Relaxed structures: P2/c YTaO4(11-1) on P-421m BaS3(001)

2 cells of YTaO4(11-1) on 2 of BaS3(001), with [101] along [100]; the film is strained by +3.2% and −1.1% in the plane and −0.5% along its normal. The learned potential PET-MAD placed the film on the substrate, for up to three pairs of terminations. DFT then relaxed up to 6 Å on each side of the interface, with the rest of the substrate held and the rest of the film rigid, and the same atoms of each slab alone.

The interface (20 Ba, 96 O, 60 S, 24 Ta and 24 Y atoms), relaxed in r2SCAN+rVV10:
224
Lattice="6.8689 0 0 0 13.7377 0 0 0 53.76" pbc="T T F"
S 5.651 2.229 6.93
S 1.2 4.654 6.943
S 5.651 9.098 6.93
S 1.2 11.523 6.943
S 6.857 3.437 8.107
S 6.857 10.306 8.107
Ba 6.864 0.014 8.797
Ba 3.431 3.442 8.795
Ba 6.864 6.883 8.797
Ba 3.431 10.311 8.795
S 3.437 0.001 9.667
S 3.437 6.87 9.667
S 2.197 1.24 10.769
S 4.675 5.627 10.765
S 2.197 8.108 10.769
S 4.675 12.496 10.765
S 5.623 2.189 11.032
S 1.236 4.675 11.028
S 5.623 9.058 11.032
S 1.236 11.544 11.028
S 6.867 3.432 12.146
S 6.867 10.301 12.146
Ba 0 0 13.007
Ba 3.434 3.434 13.007
Ba 0 6.869 13.007
Ba 3.434 10.303 13.007
S 3.434 0 13.87
S 3.434 6.869 13.87
S 2.204 1.231 14.993
S 4.665 5.638 14.993
S 2.204 8.1 14.993
S 4.665 12.507 14.993
S 5.638 2.204 15.184
S 1.231 4.665 15.184
S 5.638 9.072 15.184
S 1.231 11.534 15.184
S 0 3.434 16.307
S 0 10.303 16.307
Ba 0 0 17.17
Ba 3.434 3.434 17.17
Ba 0 6.869 17.17
Ba 3.434 10.303 17.17
S 3.434 0 18.034
S 3.434 6.869 18.034
S 2.204 1.231 19.157
S 4.665 5.638 19.157
S 2.204 8.1 19.157
S 4.665 12.507 19.157
S 5.638 2.204 19.348
S 1.231 4.665 19.348
S 5.638 9.072 19.348
S 1.231 11.534 19.348
S 0 3.434 20.47
S 0 10.303 20.47
Ba 0 0 21.334
Ba 3.434 3.434 21.334
Ba 0 6.869 21.334
Ba 3.434 10.303 21.334
S 3.441 6.814 22.108
S 3.445 13.73 22.111
S 2.193 1.243 23.196
S 4.684 5.591 23.248
S 2.242 8.078 23.233
S 4.64 12.478 23.274
S 5.572 2.26 23.541
S 1.333 4.589 23.637
S 5.532 9.212 23.716
S 1.523 11.275 24.071
S 6.86 3.405 24.689
S 6.842 10.218 24.968
Ba 6.852 6.862 25.236
Ba 0.042 13.721 25.239
S 3.447 0.437 26.044
Ba 3.622 3.553 25.977
S 3.541 6.925 26.14
Ba 3.862 10.454 26.514
S 1.921 1.309 27.163
S 2.001 7.88 27.229
S 4.763 13.381 27.436
S 4.87 6.039 27.465
O 4.434 2.559 28.551
O 1.902 4.733 28.991
O 0.502 9.07 28.972
O 3.83 9.272 29.012
O 5.282 11.455 29.041
O 0.398 2.358 29.062
O 2.462 11.993 29.439
Ta 5.497 1.361 29.61
O 6.026 5.257 29.676
Ta 2.13 8.134 29.75
O 6.835 13.636 29.8
Y 1.998 0.781 29.933
Y 3.94 4.418 29.866
Y 0.395 11.171 29.912
Ta 0.562 4.031 30.025
O 3.5 6.833 30.046
Y 5.634 7.685 29.966
Ta 3.881 10.903 30.103
O 4.15 0.507 30.625
O 0.847 7.21 30.771
O 5.673 2.811 30.901
O 2.216 2.904 30.937
O 2.289 9.686 30.923
O 5.546 9.746 31.044
O 0.654 4.55 31.965
O 4.041 11.507 31.973
O 1.845 0.209 32.142
O 3.918 4.69 32.122
O 0.465 11.538 32.116
O 5.344 7.115 32.192
O 6.04 0.695 32.833
Ta 2.291 3.456 32.844
O 2.627 7.589 32.88
Ta 5.724 10.304 32.897
Y 3.95 13.615 32.927
Y 0.563 6.659 32.97
Y 5.726 3.127 33.111
O 3.644 2.215 33.232
Ta 3.977 6.36 33.228
Y 2.277 9.998 33.156
Ta 0.507 13.211 33.244
O 0.211 9.089 33.278
O 0.936 2.654 33.86
O 4.343 9.548 33.892
O 2.367 5.114 33.97
O 5.812 11.985 33.984
O 5.697 5.244 34.105
O 2.262 12.113 34.105
O 4.121 6.864 35.127
O 0.686 13.732 35.127
O 4.016 0.139 35.261
O 0.581 7.008 35.261
O 5.455 2.571 35.353
O 2.021 9.44 35.353
O 2.714 3.02 35.985
Ta 5.829 5.749 36.004
O 6.149 9.889 35.985
Ta 2.395 12.618 36.004
Y 0.654 2.127 36.127
Y 4.088 8.996 36.127
Y 2.386 5.436 36.245
Y 5.82 12.305 36.245
Ta 4.078 1.811 36.367
O 0.327 4.542 36.389
Ta 0.644 8.68 36.367
O 3.762 11.411 36.389
O 4.453 4.993 37.021
O 1.018 11.862 37.021
O 2.459 0.554 37.108
O 5.894 7.423 37.108
O 5.788 0.695 37.246
O 2.353 7.564 37.246
O 4.212 2.314 38.267
O 0.777 9.183 38.267
O 0.672 2.458 38.401
O 4.106 9.327 38.401
O 2.112 4.891 38.494
O 5.546 11.76 38.494
Ta 5.92 1.2 39.144
O 6.24 5.339 39.125
Ta 2.486 8.069 39.144
O 2.805 12.208 39.125
Y 4.179 4.447 39.268
Y 0.745 11.316 39.268
Y 2.477 0.887 39.385
Y 5.911 7.756 39.385
Ta 0.735 4.131 39.508
O 3.853 6.862 39.53
Ta 4.169 11 39.508
O 0.418 13.731 39.53
O 4.544 0.444 40.161
O 5.985 2.874 40.248
O 1.109 7.313 40.161
O 2.55 9.742 40.248
O 2.444 3.014 40.386
O 5.879 9.883 40.386
O 0.868 4.634 41.407
O 4.303 11.503 41.407
O 4.197 4.778 41.541
O 0.763 11.647 41.541
O 2.203 0.342 41.634
O 5.637 7.211 41.634
O 6.353 0.798 42.246
O 2.918 7.667 42.246
Ta 2.596 3.513 42.28
Ta 6.031 10.382 42.28
Y 0.84 6.76 42.397
Y 4.274 13.629 42.397
Y 6.018 3.241 42.527
Y 2.584 10.11 42.527
O 3.932 2.289 42.677
Ta 4.267 6.46 42.669
O 0.498 9.158 42.677
Ta 0.833 13.329 42.669
O 1.243 2.784 43.355
O 2.679 5.164 43.393
O 4.678 9.652 43.355
O 6.113 12.033 43.393
O 5.976 5.382 43.575
O 2.541 12.251 43.575
O 0.866 0.124 44.561
O 4.482 0.152 44.638
O 1.048 7.021 44.638
O 4.301 6.993 44.561
O 5.729 2.733 44.654
O 2.294 9.602 44.654
Ta 6.097 5.851 45.517
Ta 2.663 12.72 45.517
Y 0.906 2.255 45.577
Y 2.724 5.416 45.596
Y 4.34 9.124 45.577
Y 6.158 12.285 45.596
Ta 4.443 1.786 45.671
O 3.022 3.16 45.671
Ta 1.008 8.655 45.671
O 6.457 10.029 45.671
O 0.64 4.665 46.023
O 4.075 11.534 46.023
O 2.741 0.71 46.367
O 6.176 7.578 46.367
O 4.718 5.143 46.462
O 1.284 12.012 46.462
O 5.804 1.349 46.831
O 2.37 8.218 46.831

The strained slab of P2/c YTaO4(11-1) alone (96 O, 24 Ta and 24 Y atoms), relaxed in r2SCAN+rVV10:
144
Lattice="6.8689 0 0 0 13.7377 0 0 0 32" pbc="T T F"
O 4.185 1.662 6.936
O 0.749 8.546 6.941
O 1.835 4.733 7.305
O 5.271 11.602 7.306
O 0.374 2.289 7.394
O 3.809 9.159 7.394
O 5.924 5.202 7.743
O 2.49 12.07 7.744
Ta 5.549 1.215 8.089
O 3.536 6.706 8.094
Ta 2.113 8.088 8.091
O 0.103 13.573 8.093
Y 2.22 0.742 8.184
Ta 0.466 4.011 8.248
Y 3.843 4.441 8.152
Y 5.653 7.614 8.185
Ta 3.902 10.881 8.249
Y 0.41 11.306 8.15
O 4.262 0.277 9.113
O 5.509 2.852 9.12
O 0.826 7.146 9.111
O 2.077 9.721 9.124
O 2.252 2.88 9.193
O 5.685 9.748 9.194
O 0.579 4.489 10.187
O 4.014 11.359 10.188
O 1.882 0.219 10.408
O 3.881 4.705 10.361
O 5.316 7.088 10.408
O 0.446 11.574 10.36
O 6.067 0.724 11.068
Ta 2.288 3.425 11.084
O 2.632 7.593 11.068
Ta 5.723 10.294 11.085
Y 0.541 6.634 11.239
Y 3.976 13.503 11.239
Y 5.72 3.117 11.364
Y 2.286 9.986 11.366
O 3.639 2.216 11.513
Ta 3.959 6.359 11.48
O 0.205 9.085 11.513
Ta 0.525 13.228 11.48
O 0.926 2.652 12.116
O 4.361 9.52 12.117
O 2.341 5.12 12.2
O 5.776 11.989 12.2
O 5.691 5.234 12.354
O 2.257 12.103 12.354
O 4.115 6.854 13.375
O 0.681 13.723 13.375
O 4.01 0.129 13.509
O 0.576 6.998 13.509
O 5.45 2.562 13.602
O 2.015 9.431 13.602
O 2.709 3.01 14.233
O 6.143 9.879 14.233
Ta 5.824 5.74 14.252
Ta 2.389 12.609 14.252
Y 0.648 2.118 14.376
Y 4.083 8.986 14.376
Y 2.38 5.427 14.493
Y 5.814 12.296 14.493
Ta 4.073 1.802 14.616
O 0.322 4.533 14.638
Ta 0.638 8.671 14.616
O 3.756 11.402 14.638
O 4.447 4.984 15.27
O 1.013 11.853 15.27
O 2.454 0.544 15.357
O 5.888 7.413 15.357
O 5.782 0.685 15.495
O 2.348 7.554 15.495
O 4.206 2.305 16.516
O 0.772 9.174 16.516
O 0.666 2.449 16.65
O 4.101 9.318 16.65
O 2.106 4.881 16.742
O 5.541 11.75 16.742
Ta 5.915 1.19 17.393
O 6.234 5.33 17.374
Ta 2.48 8.059 17.393
O 2.8 12.199 17.374
Y 4.174 4.437 17.516
Y 0.739 11.306 17.516
Y 2.471 0.878 17.634
Y 5.905 7.747 17.634
Ta 0.729 4.122 17.756
O 3.847 6.852 17.778
Ta 4.164 10.99 17.756
O 0.413 13.721 17.778
O 4.538 0.435 18.41
O 1.104 7.303 18.41
O 5.979 2.864 18.497
O 2.545 9.733 18.497
O 2.439 3.005 18.635
O 5.873 9.874 18.635
O 0.863 4.624 19.656
O 4.297 11.493 19.656
O 4.192 4.769 19.79
O 0.757 11.637 19.79
O 2.197 0.332 19.883
O 5.632 7.201 19.883
O 6.347 0.788 20.495
Ta 2.591 3.503 20.529
O 2.913 7.657 20.495
Ta 6.025 10.372 20.529
Y 0.834 6.75 20.646
Y 4.269 13.619 20.646
Y 6.013 3.232 20.775
Y 2.578 10.101 20.775
O 3.927 2.279 20.926
Ta 4.261 6.45 20.918
O 0.492 9.148 20.926
Ta 0.827 13.319 20.918
O 1.238 2.774 21.603
O 2.673 5.155 21.642
O 4.672 9.643 21.603
O 6.108 12.024 21.642
O 5.97 5.373 21.823
O 2.536 12.242 21.823
O 0.861 0.115 22.81
O 4.295 6.984 22.81
O 4.477 0.143 22.886
O 5.723 2.724 22.903
O 1.042 7.011 22.886
O 2.289 9.593 22.903
Y 0.9 2.246 23.826
Y 2.718 5.407 23.845
Ta 6.091 5.842 23.766
Y 4.335 9.115 23.826
Y 6.152 12.276 23.845
Ta 2.657 12.711 23.766
Ta 4.437 1.776 23.919
O 3.017 3.15 23.919
Ta 1.003 8.645 23.919
O 6.451 10.019 23.919
O 0.635 4.656 24.272
O 4.069 11.525 24.272
O 2.736 0.7 24.616
O 6.17 7.569 24.616
O 4.713 5.134 24.711
O 1.278 12.003 24.711
O 5.799 1.34 25.08
O 2.364 8.209 25.08
